Relaxed structures: Fm-3m CeO2(111) on C2221 Y3TaO7(110)

4 cells of CeO2(111) on 1 of Y3TaO7(110), with [1-21] along [1-10]; the film is strained by −3.2% and −3.3% in the plane and +4.1% along its normal. The learned potential PET-MAD placed the film on the substrate, for up to three pairs of terminations. DFT then relaxed up to 6 Å on each side of the interface, with the rest of the substrate held and the rest of the film rigid, and the same atoms of each slab alone.

The interface (24 Ce, 90 O, 6 Ta and 18 Y atoms), relaxed in r2SCAN+rVV10:
138
Lattice="6.424 0 0 0 7.4245 0 0 0 50.4" pbc="T T F"
O 3.732 2.911 6.686
O 6.212 7.154 7.846
O 6.274 3.998 7.86
O 3.835 5.577 7.955
O 2.575 0.383 8.125
Ta 4.356 3.655 8.158
Y 0.972 1.955 8.295
Y 1.386 5.593 8.298
Ta 4.405 7.366 8.483
O 5.034 1.823 8.829
O 2.386 3.604 8.907
O 4.414 7.16 10.327
O 1.075 1.746 10.424
O 4.543 3.871 10.361
O 1.115 5.653 10.479
Y 5.363 1.853 11.147
Y 2.407 3.727 11.148
Y 2.109 0 11.602
Y 5.491 5.468 11.556
O 3.306 1.867 12.172
O 3.402 5.568 12.227
O 6.317 0.188 12.431
O 6.19 3.405 12.527
O 1.991 7.236 13.925
O 5.908 5.568 14.011
O 1.942 4.02 14.076
Ta 0.054 0 14.426
Y 3.046 1.91 14.417
Ta 0.062 3.712 14.413
Y 3.494 5.622 14.422
O 4.599 0.308 14.763
O 0.632 1.856 14.828
O 4.549 3.524 14.914
O 0.35 7.117 16.312
O 0.224 3.9 16.408
O 3.138 1.856 16.612
O 3.221 5.568 16.671
Y 1.034 1.802 17.244
Y 4.434 3.712 17.296
Y 4.208 0 17.613
Y 1.185 5.515 17.666
O 5.422 1.856 18.238
O 5.505 5.568 18.297
O 1.995 0.188 18.501
O 1.869 3.405 18.597
O 4.079 7.2 20.028
O 4.072 3.984 20.076
O 1.612 5.564 20.104
Ta 2.146 0.011 20.474
Y 5.139 1.917 20.509
Ta 2.196 3.69 20.477
Y 5.608 5.572 20.483
O 2.744 1.841 20.84
O 0.25 0.285 20.892
O 0.285 3.48 20.933
O 2.384 7.179 22.387
O 2.431 3.828 22.508
O 5.182 2.042 22.715
O 5.315 5.438 22.667
Y 0.23 3.691 23.349
Y 3.17 1.671 23.439
Y 6.361 7.416 23.519
Y 3.272 5.602 23.609
O 1.111 1.779 24.166
O 1.129 5.61 24.298
O 4.283 7.416 24.351
O 3.318 2.068 25.695
O 6.28 3.686 25.675
O 0.013 0.016 25.841
O 3.343 5.39 25.81
Ce 1.097 1.874 26.534
Ce 4.334 0.005 26.621
Ce 1.089 5.554 26.557
Ce 4.324 3.694 26.839
O 2.212 0.022 27.336
O 5.412 1.838 27.515
O 2.077 3.694 27.48
O 5.424 5.578 27.514
O 1.118 1.825 29.092
O 4.301 3.708 29.116
O 1.129 5.596 29.084
O 4.308 7.421 29.083
Ce 2.183 -0.001 29.901
Ce 5.401 1.834 29.927
Ce 2.153 3.709 29.921
Ce 5.399 5.584 29.921
O 3.252 1.852 30.746
O 0.034 3.712 30.735
O 3.253 5.567 30.745
O 0.032 7.42 30.753
O 5.391 1.853 32.345
O 2.179 3.709 32.345
O 5.391 5.566 32.345
O 2.179 7.422 32.345
Ce 3.25 1.854 33.172
Ce 0.038 3.71 33.172
Ce 3.25 5.566 33.172
Ce 0.038 7.422 33.172
O 1.109 1.853 33.998
O 4.321 3.709 33.998
O 1.109 5.565 33.998
O 4.321 7.421 33.998
O 3.25 1.853 35.604
O 0.038 3.709 35.604
O 3.25 5.566 35.604
O 0.038 7.422 35.604
Ce 1.109 1.854 36.432
Ce 4.321 3.71 36.432
Ce 1.109 5.566 36.432
Ce 4.321 7.422 36.432
O 5.392 1.853 37.258
O 2.18 3.709 37.258
O 5.392 5.565 37.258
O 2.18 7.421 37.258
O 1.111 1.852 38.848
O 4.323 3.708 38.848
O 1.111 5.564 38.848
O 4.323 7.42 38.848
Ce 5.395 1.854 39.669
Ce 2.183 3.71 39.669
Ce 5.395 5.566 39.669
Ce 2.183 7.422 39.669
O 3.253 1.852 40.508
O 0.041 3.708 40.508
O 3.253 5.564 40.508
O 0.041 7.421 40.508
O 5.394 1.853 42.089
O 2.182 3.709 42.089
O 5.394 5.565 42.089
O 2.182 7.421 42.089
Ce 3.253 1.853 42.921
Ce 0.041 3.709 42.921
Ce 3.253 5.565 42.921
Ce 0.041 7.421 42.921
O 1.113 1.854 43.753
O 4.325 3.71 43.753
O 1.113 5.566 43.753
O 4.325 7.422 43.753

The strained slab of Fm-3m CeO2(111) alone (24 Ce and 48 O atoms), relaxed in r2SCAN+rVV10:
72
Lattice="6.424 0 0 0 7.4245 0 0 0 32" pbc="T T F"
O 3.249 1.854 7.046
O 0.037 3.71 7.046
O 3.249 5.566 7.046
O 0.037 7.423 7.046
Ce 1.108 1.854 7.878
Ce 4.32 3.71 7.878
Ce 1.108 5.566 7.878
Ce 4.32 7.423 7.878
O 5.391 1.854 8.709
O 2.179 3.71 8.709
O 5.391 5.566 8.709
O 2.179 7.422 8.709
O 1.109 1.854 10.28
O 4.321 3.71 10.28
O 1.109 5.566 10.28
O 4.321 7.423 10.28
Ce 5.392 1.854 11.115
Ce 2.18 3.71 11.115
Ce 5.392 5.566 11.115
Ce 2.18 7.422 11.115
O 3.25 1.854 11.942
O 0.038 3.71 11.942
O 3.25 5.566 11.942
O 0.038 7.422 11.942
O 5.393 1.854 13.544
O 2.181 3.71 13.544
O 5.393 5.566 13.544
O 2.181 7.422 13.544
Ce 3.252 1.854 14.371
Ce 0.04 3.71 14.371
Ce 3.252 5.566 14.371
Ce 0.04 7.422 14.371
O 1.111 1.853 15.197
O 4.323 3.709 15.197
O 1.111 5.566 15.197
O 4.323 7.422 15.197
O 3.251 1.854 16.803
O 0.039 3.71 16.803
O 3.251 5.566 16.803
O 0.039 7.422 16.803
Ce 1.11 1.854 17.631
Ce 4.322 3.71 17.631
Ce 1.11 5.566 17.631
Ce 4.322 7.422 17.631
O 5.394 1.853 18.457
O 2.182 3.709 18.457
O 5.394 5.566 18.457
O 2.182 7.422 18.457
O 1.112 1.852 20.048
O 4.324 3.708 20.048
O 1.112 5.565 20.048
O 4.324 7.421 20.048
Ce 5.396 1.854 20.868
Ce 2.184 3.71 20.868
Ce 5.396 5.566 20.868
Ce 2.184 7.423 20.868
O 3.255 1.852 21.707
O 0.043 3.708 21.707
O 3.255 5.565 21.707
O 0.043 7.421 21.707
O 5.395 1.853 23.288
O 2.183 3.709 23.288
O 5.395 5.565 23.288
O 2.183 7.421 23.288
Ce 3.254 1.853 24.12
Ce 0.042 3.709 24.12
Ce 3.254 5.565 24.12
Ce 0.042 7.421 24.12
O 1.114 1.854 24.952
O 4.326 3.711 24.952
O 1.114 5.567 24.952
O 4.326 7.423 24.952

The interface (24 Ce, 90 O, 6 Ta and 18 Y atoms), relaxed in r2SCAN+rVV10:
138
Lattice="6.424 0 0 0 7.4245 0 0 0 50.4" pbc="T T F"
O 2.3 3.737 7.102
O 5.466 1.874 7.25
O 5.433 5.501 7.458
Y 3.35 1.954 7.809
Y 0.265 3.684 7.956
Y 3.425 5.281 8.219
Y 6.245 7.416 8.297
O 1.406 5.785 8.839
O 1.305 1.722 8.87
O 4.07 0.171 9.077
O 4.047 3.376 9.233
O 6.279 3.981 10.615
O 6.242 7.205 10.612
O 3.817 5.548 10.686
Y 1.382 5.624 11.038
Y 0.97 1.871 11.054
Ta 4.402 3.713 11.106
Ta 4.317 7.417 11.081
O 2.455 0.242 11.527
O 4.941 1.852 11.492
O 2.455 3.516 11.575
O 4.671 7.117 12.965
O 4.545 3.9 13.061
O 1.036 1.856 13.266
O 1.118 5.568 13.324
Y 5.355 1.802 13.897
Y 2.332 3.712 13.949
Y 2.106 0 14.267
Y 5.507 5.515 14.319
O 3.32 1.856 14.892
O 3.402 5.568 14.95
O 6.317 0.188 15.155
O 6.19 3.405 15.251
O 1.991 7.236 16.649
O 5.908 5.568 16.735
O 1.942 4.02 16.8
Ta 0.054 0 17.149
Y 3.046 1.91 17.141
Ta 0.062 3.712 17.137
Y 3.494 5.622 17.146
O 4.599 0.308 17.487
O 0.632 1.856 17.552
O 4.549 3.524 17.637
O 0.35 7.117 19.035
O 0.224 3.9 19.131
O 3.144 1.851 19.344
O 3.179 5.572 19.378
Y 1.061 1.816 19.982
Y 4.42 3.706 20.059
Y 4.234 0.011 20.255
Y 1.148 5.516 20.366
O 5.486 1.809 20.901
O 5.425 5.595 20.932
O 1.987 0.197 21.327
O 1.849 3.421 21.381
O 4.17 3.746 22.535
O 1.288 5.554 22.618
O 4.186 7.375 22.616
Y 5.236 1.862 23.108
Y 5.444 5.546 23.099
Ta 2.27 3.8 23.21
Ta 2.259 7.254 23.229
O 2.731 1.848 23.64
O 0.353 0.221 23.754
O 0.321 3.495 23.797
O 3.175 5.538 23.967
O 5.308 1.835 25.399
O 2.323 3.696 25.412
O 5.509 5.565 25.397
O 2.327 7.401 25.392
Ce 0.119 3.69 26.169
Ce 0.115 7.422 26.175
Ce 3.297 1.84 26.276
Ce 3.348 5.551 26.298
O 1.142 1.836 27.012
O 1.187 5.558 27.038
O 4.427 3.706 27.088
O 4.421 7.4 27.092
O 3.309 1.842 28.647
O 0.135 3.692 28.66
O 3.326 5.551 28.682
O 0.131 7.413 28.659
Ce 1.183 1.841 29.494
Ce 4.409 3.697 29.488
Ce 1.185 5.553 29.48
Ce 4.408 7.41 29.488
O 5.466 1.841 30.313
O 2.264 3.693 30.318
O 5.474 5.553 30.312
O 2.264 7.413 30.317
O 1.192 1.841 31.91
O 4.404 3.697 31.91
O 1.192 5.553 31.91
O 4.404 7.409 31.91
Ce 5.475 1.841 32.738
Ce 2.263 3.697 32.738
Ce 5.475 5.553 32.738
Ce 2.263 7.409 32.738
O 3.334 1.84 33.564
O 0.122 3.696 33.564
O 3.334 5.553 33.564
O 0.122 7.409 33.564
O 5.475 1.841 35.17
O 2.263 3.697 35.17
O 5.475 5.553 35.17
O 2.263 7.409 35.17
Ce 3.333 1.841 35.997
Ce 0.121 3.697 35.997
Ce 3.333 5.553 35.997
Ce 0.121 7.409 35.997
O 1.193 1.84 36.824
O 4.405 3.696 36.824
O 1.193 5.553 36.824
O 4.405 7.409 36.824
O 3.335 1.839 38.414
O 0.123 3.696 38.414
O 3.335 5.552 38.414
O 0.123 7.408 38.414
Ce 1.195 1.841 39.234
Ce 4.407 3.697 39.234
Ce 1.195 5.553 39.234
Ce 4.407 7.41 39.234
O 5.478 1.839 40.073
O 2.266 3.696 40.073
O 5.478 5.552 40.073
O 2.266 7.408 40.073
O 1.194 1.84 41.655
O 4.406 3.696 41.655
O 1.194 5.552 41.655
O 4.406 7.408 41.655
Ce 5.477 1.84 42.487
Ce 2.265 3.696 42.487
Ce 5.477 5.552 42.487
Ce 2.265 7.408 42.487
O 3.337 1.841 43.318
O 0.125 3.697 43.318
O 3.337 5.554 43.318
O 0.125 7.41 43.318
